Relaxed crystal structures

BaMg4Sn2 (P42/mnm), relaxed in r2SCAN:
{"group": "P4_2/mnm", "cell": {"a": 9.095, "c": 4.668}, "sites": [["Ba", "2a", 0, 0, 0], ["Mg", "8i", 0.158, 0.5866, 0], ["Sn", "4f", 0.2832, 0.2832, 0]]}

CaMg4Cd2 (P42/mnm), relaxed in r2SCAN:
{"group": "P4_2/mnm", "cell": {"a": 8.484, "c": 4.762}, "sites": [["Ca", "2a", 0, 0, 0], ["Mg", "8i", 0.1497, 0.5985, 0], ["Cd", "4f", 0.285, 0.285, 0]]}

Li4CaGa2 (P42/mnm), relaxed in r2SCAN:
{"group": "P4_2/mnm", "cell": {"a": 7.742, "c": 4.599}, "sites": [["Ca", "2a", 0, 0, 0], ["Li", "8i", 0.1452, 0.6038, 0], ["Ga", "4f", 0.2869, 0.2869, 0]]}

CaMg4Zn2 (P42/mnm), relaxed in r2SCAN:
{"group": "P4_2/mnm", "cell": {"a": 8.307, "c": 4.525}, "sites": [["Ca", "2a", 0, 0, 0], ["Mg", "8i", 0.1589, 0.5925, 0], ["Zn", "4f", 0.2819, 0.2819, 0]]}
